Relaxed surfaces of TaS2 (R3m)

Miller indices refer to the conventional cell with roughly a = 3.3 Å, c = 19.0 Å. A slab's termination, or an adsorbate's site, needn't be the most stable one. Unless it was free, the lattice is the bulk crystal's, which may come from another functional.

A (0001) slab (4 S and 2 Ta atoms), relaxed in RPBE with the first 2 atoms held:
6
Lattice="3.3133 0 0 -1.6567 2.8694 0 0 0 24.0885" pbc="T T F"
S 0 0 10.587
S 0 1.913 13.502
S 0 0 7.419
Ta 0 1.913 9.002
Ta 1.657 0.956 15.085
S 0 1.913 16.671

A (0001) slab (4 S and 2 Ta atoms), relaxed in RPBE with the first 3 atoms held:
6
Lattice="3.3133 0 0 -1.6567 2.8694 0 0 0 24.0885" pbc="T T F"
S 0 0 6.169
Ta 0 1.913 7.752
S 0 0 9.337
S 0 1.913 14.189
Ta 1.657 0.956 15.772
S 0 1.913 17.354

A (0001) slab with N added as an adsorbate (1 N, 12 S and 6 Ta atoms), relaxed in RPBE with the first 9 atoms held:
19
Lattice="0 5.7389 0 -4.97 2.8694 0 0 0 24.0885" pbc="T T F"
S -3.313 1.913 6.168
S 0 1.913 6.168
S -1.657 4.782 6.168
Ta -1.657 0.956 7.753
Ta -3.313 3.826 7.753
Ta 0 3.826 7.753
S -3.313 1.913 9.337
S 0 1.913 9.337
S -1.657 4.782 9.337
S -4.962 3.29 14.042
S -1.664 3.29 14.042
S -3.313 6.106 14.046
Ta -3.313 2.306 15.611
Ta -0.014 2.322 15.631
Ta -1.643 5.191 15.631
S -3.313 6.008 17.21
S -4.938 3.376 17.328
S -1.688 3.376 17.328
N -3.313 2.599 17.745

A (0001) slab with N added as an adsorbate (1 N, 12 S and 6 Ta atoms), relaxed in RPBE with the first 9 atoms held:
19
Lattice="0 5.7389 0 -4.97 2.8694 0 0 0 24.0885" pbc="T T F"
S -3.313 1.913 6.168
S 0 1.913 6.168
S -1.657 4.782 6.168
Ta -1.657 0.956 7.753
Ta -3.313 3.826 7.753
Ta 0 3.826 7.753
S -3.313 1.913 9.337
S 0 1.913 9.337
S -1.657 4.782 9.337
S -1.683 2.884 14.232
S 0 5.709 14.232
S -3.287 5.754 14.232
Ta -3.313 1.913 15.836
Ta 0 1.913 15.76
Ta -1.657 4.782 15.836
S -1.703 2.896 17.487
S 0 5.685 17.487
S -3.267 5.766 17.487
N 0 1.913 17.89

A (0001) slab with N added as an adsorbate (1 N, 12 S and 6 Ta atoms), relaxed in RPBE with the first 9 atoms held:
19
Lattice="0 5.7389 0 -4.97 2.8694 0 0 0 24.0885" pbc="T T F"
S 0 0 6.169
S -1.657 2.869 6.169
S -3.313 5.739 6.169
Ta -3.313 1.913 7.752
Ta 0 1.913 7.752
Ta -1.657 4.782 7.752
S 0 0 9.337
S -1.657 2.869 9.337
S -3.313 5.739 9.337
S -4.905 4.745 14.268
S -1.592 4.745 14.268
S -3.249 1.876 14.411
Ta -1.529 0.883 15.89
Ta -3.249 3.861 15.89
Ta -4.968 6.622 15.89
S -3.249 1.876 17.446
S -4.905 4.745 17.491
S -1.592 4.745 17.491
N -3.248 1.875 18.978

A (0001) slab with N added as an adsorbate (1 N, 12 S and 6 Ta atoms), relaxed in RPBE with the first 9 atoms held:
19
Lattice="0 5.7389 0 -4.97 2.8694 0 0 0 24.0885" pbc="T T F"
S 0 0 6.169
S -1.657 2.869 6.169
S -3.313 5.739 6.169
Ta -3.313 1.913 7.752
Ta 0 1.913 7.752
Ta -1.657 4.782 7.752
S 0 0 9.337
S -1.657 2.869 9.337
S -3.313 5.739 9.337
S -3.253 1.878 14.199
S 0 1.982 14.199
S -1.717 4.748 14.199
N 0 0 15.867
Ta -1.748 1.009 15.876
Ta 0 3.72 15.876
Ta -3.222 3.879 15.876
S -3.257 1.88 17.553
S 0 1.978 17.553
S -1.713 4.75 17.553

A (0001) slab (12 S and 6 Ta atoms), relaxed in RPBE with the first 9 atoms held:
18
Lattice="0 5.7389 0 -4.97 2.8694 0 0 0 24.0885" pbc="T T F"
S -3.313 1.913 6.168
S 0 1.913 6.168
S -1.657 4.782 6.168
Ta -1.657 0.956 7.753
Ta -3.313 3.826 7.753
Ta 0 3.826 7.753
S -3.313 1.913 9.337
S 0 1.913 9.337
S -1.657 4.782 9.337
S 0 0.487 14.106
S -1.657 3.357 14.106
S -3.313 6.226 14.106
Ta -3.313 2.399 15.687
Ta -0.001 2.4 15.688
Ta -1.656 5.27 15.688
S 0 0.487 17.269
S -1.657 3.357 17.269
S -3.313 6.226 17.269

A (0001) slab with O added as an adsorbate (1 O, 12 S and 6 Ta atoms), relaxed in RPBE with the first 9 atoms held:
19
Lattice="0 5.7389 0 -4.97 2.8694 0 0 0 24.0885" pbc="T T F"
S 0 0 6.169
S -1.657 2.869 6.169
S -3.313 5.739 6.169
Ta -3.313 1.913 7.752
Ta 0 1.913 7.752
Ta -1.657 4.782 7.752
S 0 0 9.337
S -1.657 2.869 9.337
S -3.313 5.739 9.337
S -0.111 1.977 14.198
S -1.767 4.846 14.198
S -3.424 1.977 14.335
Ta -1.706 0.985 15.809
Ta -0.173 3.854 15.81
Ta -3.424 3.962 15.81
S -3.426 1.978 17.306
S -0.111 1.977 17.417
S -1.768 4.847 17.417
O -3.425 1.977 18.806

A (0001) slab with O added as an adsorbate (1 O, 12 S and 6 Ta atoms), relaxed in RPBE with the first 9 atoms held:
19
Lattice="0 5.7389 0 -4.97 2.8694 0 0 0 24.0885" pbc="T T F"
S 0 0 6.169
S -1.657 2.869 6.169
S -3.313 5.739 6.169
Ta -3.313 1.913 7.752
Ta 0 1.913 7.752
Ta -1.657 4.782 7.752
S 0 0 9.337
S -1.657 2.869 9.337
S -3.313 5.739 9.337
S -3.126 1.805 14.185
S 0 2.13 14.185
S -1.844 4.674 14.185
O 0 0 15.684
Ta -1.701 0.982 15.865
Ta 0 3.774 15.865
Ta -3.269 3.852 15.865
S -3.205 1.851 17.531
S 0 2.038 17.531
S -1.765 4.72 17.531

A (0001) slab with CO added as an adsorbate (1 C, 1 O, 12 S and 6 Ta atoms), relaxed in RPBE with the first 9 atoms held:
20
Lattice="0 5.7389 0 -4.97 2.8694 0 0 0 24.0885" pbc="T T F"
S 0 0 6.169
S -1.657 2.869 6.169
S -3.313 5.739 6.169
Ta -3.313 1.913 7.752
Ta 0 1.913 7.752
Ta -1.657 4.782 7.752
S 0 0 9.337
S -1.657 2.869 9.337
S -3.313 5.739 9.337
S -0.006 1.851 14.191
S -1.663 4.72 14.192
S -3.319 7.59 14.191
Ta -3.32 3.764 15.773
Ta -0.006 3.763 15.772
Ta -1.662 6.633 15.773
S -0.006 1.851 17.354
S -1.663 4.72 17.354
S -3.319 7.589 17.354
O -4.807 3.065 21.338
C -0.132 4.934 21.797
